Relaxed structures: I4/m Ti5Te4(110) on P63/mmc BN(0001)

3 cells of Ti5Te4(110) on 15 of BN(0001), with [1-11] along [11-20]; the film is strained by +4.8% and −3.6% in the plane and −0.2% along its normal. The learned potential PET-MAD placed the film on the substrate, for up to three pairs of terminations. DFT then relaxed up to 6 Å on each side of the interface, with the rest of the substrate held and the rest of the film rigid, and the same atoms of each slab alone.

The interface (90 B, 90 N, 24 Te and 30 Ti atoms), relaxed in r2SCAN+rVV10:
234
Lattice="-7.5069 0 0 3.7534 -10.8352 0 0 0 46.08" pbc="T T F"
N -2.486 -10.113 7.07
N 0.016 -10.113 7.07
N 2.519 -10.113 7.07
B -3.737 -9.39 7.07
B -1.235 -9.39 7.07
B 1.268 -9.39 7.07
N -3.737 -7.946 7.07
N -1.235 -7.946 7.07
N 1.268 -7.946 7.07
B -4.988 -7.223 7.07
B -2.486 -7.223 7.07
B 0.017 -7.223 7.07
N -4.988 -5.779 7.07
N -2.486 -5.779 7.07
N 0.016 -5.779 7.07
B -3.737 -5.056 7.07
B -1.235 -5.056 7.07
B 1.268 -5.056 7.07
N -6.239 -3.611 7.07
N -3.737 -3.611 7.07
N -1.235 -3.611 7.07
B -4.988 -2.889 7.07
B -2.486 -2.889 7.07
B 0.017 -2.889 7.07
N -4.988 -1.444 7.07
N -2.486 -1.444 7.07
N 0.016 -1.444 7.07
B -6.239 -0.722 7.07
B -3.737 -0.722 7.07
B -1.234 -0.722 7.07
B -2.512 -10.122 10.393
B -0.01 -10.122 10.393
B 2.493 -10.122 10.393
N -3.763 -9.4 10.393
N -1.261 -9.4 10.393
N 1.241 -9.4 10.393
B -3.763 -7.955 10.393
B -1.261 -7.955 10.393
B 1.242 -7.955 10.393
N -2.512 -7.233 10.393
N -0.01 -7.233 10.393
N 2.493 -7.233 10.393
B -5.014 -5.788 10.393
B -2.512 -5.788 10.393
B -0.01 -5.788 10.393
N -3.763 -5.066 10.393
N -1.261 -5.066 10.393
N 1.241 -5.066 10.393
B -3.763 -3.621 10.393
B -1.261 -3.621 10.393
B 1.242 -3.621 10.393
N -5.014 -2.898 10.393
N -2.512 -2.898 10.393
N -0.01 -2.898 10.393
B -5.014 -1.454 10.393
B -2.512 -1.454 10.393
B -0.01 -1.454 10.393
N -6.266 -0.732 10.393
N -3.763 -0.732 10.393
N -1.261 -0.732 10.393
N -2.502 -10.113 13.762
N 0 -10.113 13.762
N 2.502 -10.113 13.762
B -3.753 -9.39 13.762
B -1.251 -9.39 13.762
B 1.251 -9.39 13.762
N -3.753 -7.946 13.762
N -1.251 -7.946 13.762
N 1.251 -7.946 13.762
B -2.502 -7.223 13.762
B 0 -7.223 13.762
B 2.502 -7.223 13.762
N -5.005 -5.779 13.762
N -2.502 -5.779 13.762
N 0 -5.779 13.762
B -3.753 -5.056 13.762
B -1.251 -5.056 13.762
B 1.251 -5.056 13.762
N -3.753 -3.612 13.762
N -1.251 -3.612 13.762
N 1.251 -3.612 13.762
B -5.005 -2.889 13.762
B -2.502 -2.889 13.762
B 0 -2.889 13.762
N -5.005 -1.445 13.762
N -2.502 -1.445 13.762
N 0 -1.445 13.762
B -6.256 -0.722 13.762
B -3.753 -0.722 13.762
B -1.251 -0.722 13.762
B -2.502 -10.113 16.997
B 0 -10.113 16.997
B 2.502 -10.113 16.997
N -3.753 -9.39 16.997
N -1.251 -9.39 16.997
N 1.251 -9.39 16.997
B -3.753 -7.946 16.997
B -1.251 -7.946 16.997
B 1.251 -7.946 16.997
N -2.502 -7.223 16.997
N 0 -7.223 16.997
N 2.502 -7.223 16.997
B -5.005 -5.779 16.997
B -2.502 -5.779 16.997
B 0 -5.779 16.997
N -3.753 -5.056 16.997
N -1.251 -5.056 16.997
N 1.251 -5.056 16.997
B -3.753 -3.612 16.997
B -1.251 -3.612 16.997
B 1.251 -3.612 16.997
N -5.005 -2.889 16.997
N -2.502 -2.889 16.997
N 0 -2.889 16.997
B -5.005 -1.445 16.997
B -2.502 -1.445 16.997
B 0 -1.445 16.997
N -6.256 -0.722 16.997
N -3.753 -0.722 16.997
N -1.251 -0.722 16.997
N -2.497 -10.112 20.322
N 0.005 -10.112 20.319
N 2.507 -10.112 20.318
B -3.749 -9.39 20.32
B -1.246 -9.389 20.322
B 1.256 -9.39 20.319
N -3.748 -7.945 20.321
N -1.246 -7.944 20.324
N 1.256 -7.945 20.32
B -5 -7.223 20.32
B -2.497 -7.223 20.321
B 0.005 -7.222 20.322
N -4.999 -5.778 20.318
N -2.497 -5.778 20.32
N 0.005 -5.778 20.323
B -3.748 -5.056 20.319
B -1.246 -5.056 20.321
B 1.257 -5.056 20.32
N -6.251 -3.611 20.32
N -3.748 -3.611 20.315
N -1.246 -3.611 20.32
B -4.999 -2.889 20.317
B -2.497 -2.888 20.316
B 0.005 -2.888 20.319
N -5 -1.444 20.318
N -2.498 -1.444 20.314
N 0.005 -1.444 20.319
B -6.251 -0.721 20.319
B -3.749 -0.722 20.317
B -1.246 -0.721 20.317
B -2.496 -10.109 23.637
B 0.006 -10.111 23.623
B 2.507 -10.111 23.602
N -3.748 -9.389 23.617
N -1.245 -9.388 23.644
N 1.256 -9.389 23.614
B -3.751 -7.944 23.629
B 1.257 -7.944 23.626
N -5 -7.221 23.594
B -4.999 -5.777 23.601
B -2.499 -5.774 23.626
N -3.748 -5.055 23.563
N -1.246 -5.054 23.646
N 1.257 -5.054 23.644
B -6.249 -3.61 23.649
B -3.749 -3.611 23.595
B -1.247 -3.609 23.627
N -4.999 -2.887 23.63
N -2.497 -2.888 23.598
B -4.998 -1.443 23.635
B -2.497 -1.443 23.596
B 0.005 -1.442 23.631
N -3.748 -0.72 23.602
N -1.245 -0.72 23.587
B -1.244 -7.944 23.663
N -2.498 -7.22 23.677
N 0.006 -7.221 23.658
B 0.007 -5.777 23.657
N 0.004 -2.887 23.656
N -6.25 -0.719 23.655
Te 2.557 -8.307 27.031
Te -3.69 -4.689 27.027
Te -2.439 -1.079 27.032
Ti -2.471 -7.076 27.545
Ti -3.713 -10.681 27.566
Ti -1.211 -3.458 27.556
Te -1.202 -9.46 27.787
Te 0.046 -5.852 27.783
Te -6.205 -2.239 27.788
Ti 1.245 -9.908 28.97
Ti -5.008 -6.293 28.965
Ti -3.753 -2.683 28.968
Ti -3.469 -8.743 29.479
Ti -2.22 -5.141 29.477
Ti -0.969 -1.53 29.481
Ti -0.741 -7.588 29.852
Ti 0.509 -3.981 29.851
Ti -5.743 -0.365 29.852
Te 1.736 -8.056 30.998
Te -4.519 -4.446 30.997
Te -3.269 -0.834 31.001
Ti 3.001 -10.416 31.64
Ti -3.255 -6.804 31.64
Ti -2.003 -3.192 31.64
Te -1.961 -9.212 31.848
Te -0.71 -5.601 31.848
Te 0.541 -1.989 31.848
Te 1.914 -10.096 34.17
Te -4.341 -6.484 34.17
Te -3.09 -2.873 34.17
Ti -3.047 -8.89 34.384
Ti -1.796 -5.279 34.384
Ti -0.545 -1.667 34.384
Te -0.523 -7.655 35
Te 0.728 -4.043 35
Te -5.528 -0.431 35
Ti 1.962 -8.108 36.155
Ti -4.293 -4.497 36.155
Ti -3.042 -0.885 36.155
Ti 3.444 -10.568 36.532
Ti -2.812 -6.956 36.532
Ti -1.561 -3.344 36.532
Ti -1.325 -9.419 37.04
Ti -0.074 -5.807 37.04
Ti -6.33 -2.195 37.04
Te 1.151 -9.858 38.213
Te -5.105 -6.246 38.213
Te -3.853 -2.635 38.213
Ti -3.824 -8.641 38.48
Ti -2.572 -5.029 38.48
Ti -1.321 -1.417 38.48
Te -1.353 -7.415 39.017
Te -0.102 -3.803 39.017
Te -6.358 -0.191 39.017

The strained slab of I4/m Ti5Te4(110) alone (24 Te and 30 Ti atoms), relaxed in r2SCAN+rVV10:
54
Lattice="-7.5069 0 0 3.7534 -10.8352 0 0 0 25.6" pbc="T T F"
Te 2.587 -8.313 6.787
Te -3.668 -4.7 6.787
Te -2.418 -1.09 6.786
Ti -3.7 -10.693 7.357
Ti -2.449 -7.08 7.362
Ti -1.196 -3.468 7.359
Te -1.188 -9.473 7.595
Te 0.063 -5.861 7.596
Te -6.192 -2.249 7.595
Ti 1.273 -9.919 8.745
Ti -4.981 -6.307 8.745
Ti -3.731 -2.695 8.746
Ti -3.464 -8.765 9.269
Ti -2.211 -5.148 9.269
Ti -0.96 -1.536 9.268
Ti -0.73 -7.6 9.651
Ti 0.522 -3.986 9.651
Ti -5.734 -0.376 9.651
Te 1.747 -8.067 10.783
Te -4.509 -4.455 10.784
Te -3.258 -0.843 10.784
Ti 3.01 -10.428 11.431
Ti -3.245 -6.816 11.431
Ti -1.994 -3.204 11.431
Te -1.951 -9.224 11.639
Te -0.7 -5.612 11.639
Te 0.551 -2.001 11.639
Te 1.924 -10.108 13.962
Te -4.332 -6.496 13.962
Te -3.081 -2.884 13.962
Ti -3.038 -8.902 14.175
Ti -1.787 -5.29 14.175
Ti -0.536 -1.678 14.175
Te -0.514 -7.667 14.792
Te 0.737 -4.055 14.792
Te -5.519 -0.443 14.792
Ti 1.972 -8.12 15.946
Ti -4.284 -4.508 15.946
Ti -3.033 -0.896 15.946
Ti 3.453 -10.579 16.323
Ti -2.802 -6.968 16.323
Ti -1.551 -3.356 16.323
Ti -1.316 -9.431 16.831
Ti -0.065 -5.819 16.831
Ti -6.321 -2.207 16.831
Te 1.16 -9.87 18.004
Te -5.095 -6.258 18.004
Te -3.844 -2.646 18.004
Ti -3.814 -8.653 18.271
Ti -2.563 -5.041 18.271
Ti -1.312 -1.429 18.271
Te -1.344 -7.426 18.808
Te -0.093 -3.815 18.808
Te -6.349 -0.203 18.808
